Relaxed surfaces of NbMgB4 (P6/mmm)

Miller indices refer to the conventional cell with roughly a = 3.0 Å, c = 7.0 Å. A slab's termination, or an adsorbate's site, needn't be the most stable one. Unless it was free, the lattice is the bulk crystal's, which may come from another functional.

A (0001) slab (16 B, 4 Mg and 4 Nb atoms), relaxed in PBEsol:
24
Lattice="3.0374 0 0 0 5.261 0 0 0 28.7819" pbc="T T F"
Mg 0 0 7.569
B 1.519 0.895 9.23
B 0 1.764 9.235
B 0 3.496 9.235
B 1.519 4.366 9.23
Nb 0 0 10.89
Nb 1.519 2.63 10.89
B 1.519 0.878 12.586
B 0 1.753 12.593
B 0 3.508 12.593
B 1.519 4.383 12.586
Mg 0 0 14.392
Mg 1.519 2.63 14.39
B 1.519 0.877 16.189
B 0 1.753 16.196
B 0 3.508 16.196
B 1.519 4.384 16.189
Nb 0 0 17.892
Nb 1.519 2.63 17.892
B 1.519 0.866 19.547
B 1.519 4.395 19.547
B 0 1.735 19.552
B 0 3.526 19.552
Mg 1.519 2.63 21.213

A (0001) slab (8 B, 2 Mg and 2 Nb atoms), relaxed in PBEsol with the first 6 atoms held:
12
Lattice="3.0374 0 0 -1.5187 2.6305 0 0 0 26.977" pbc="T T F"
B 1.519 0.877 10.781
B 0 1.754 10.781
Mg 0 0 12.586
B 1.519 0.877 14.391
B 0 1.754 14.391
Nb 0 0 16.087
B 1.519 0.877 7.466
B 0 1.754 7.466
Nb 0 0 9.102
B 1.519 0.877 17.774
B 0 1.754 17.774
Mg 0 0 19.577
